Relaxed structures: PtO2 on WSeS

In the stack, the two sheets are strained by up to about 3% to share a cell.

The stack (O26Pt13S12Se12W12), relaxed in r2SCAN+rVV10:
75
Lattice="11.2275 0 0 -5.6138 9.7233 0 0 0 22.1089" pbc="T T F"
Se 1.871 0 7.002
Se 7.485 0 7.001
Se -0.936 1.62 7.001
Se 4.678 1.62 7
Se 1.871 3.241 7.001
Se 7.485 3.241 7
Se -0.936 4.862 7.001
Se 4.678 4.862 7.001
Se -3.743 6.483 7.001
Se 1.871 6.482 7.001
Se -0.936 8.103 7.001
Se 4.678 8.103 7.002
W 0 0 8.704
W 2.806 1.619 8.701
W 8.422 1.621 8.7
W 0 3.242 8.701
W 5.612 3.241 8.699
W -2.807 4.864 8.7
W 2.805 4.861 8.701
W 0.001 6.482 8.701
W 5.613 6.483 8.702
W -2.807 8.103 8.703
W 2.808 8.102 8.701
W 0.001 9.722 8.7
S 7.49 0.001 10.226
S -0.933 1.625 10.23
S 4.679 1.616 10.224
S 1.87 3.24 10.231
S 7.483 3.244 10.222
S -0.936 4.865 10.231
S 4.672 4.86 10.227
S 1.871 6.481 10.232
S 7.481 6.483 10.231
S -0.932 8.1 10.231
S 4.678 8.104 10.233
S -3.741 9.721 10.234
O 9.808 0.665 13.21
O 1.604 1.419 13.207
O 4.628 2.169 13.216
O 7.653 2.909 13.219
O -0.553 3.658 13.209
O 2.471 4.411 13.209
O 5.497 5.158 13.213
O -2.71 5.903 13.209
O 0.308 6.652 13.208
O 3.332 7.399 13.208
O 6.357 8.148 13.206
O -1.852 8.899 13.209
O 1.169 9.643 13.215
Pt 0.311 0.169 14.157
Pt 3.332 0.918 14.159
Pt 6.355 1.666 14.163
Pt 9.38 2.413 14.161
Pt 1.174 3.163 14.158
Pt 4.197 3.912 14.161
Pt 7.221 4.658 14.161
Pt -0.985 5.405 14.158
Pt 2.036 6.154 14.159
Pt 5.061 6.902 14.158
Pt -3.145 7.649 14.158
Pt -0.123 8.396 14.16
Pt 2.9 9.144 14.16
O 5.058 0.419 15.112
O 8.083 1.166 15.112
O -0.12 1.914 15.111
O 2.901 2.664 15.112
O 5.924 3.412 15.113
O -2.279 4.159 15.112
O 0.742 4.907 15.112
O 3.764 5.657 15.112
O 6.788 6.403 15.111
O -1.418 7.15 15.112
O 1.604 7.898 15.112
O 4.629 8.647 15.111
O -3.576 9.394 15.111
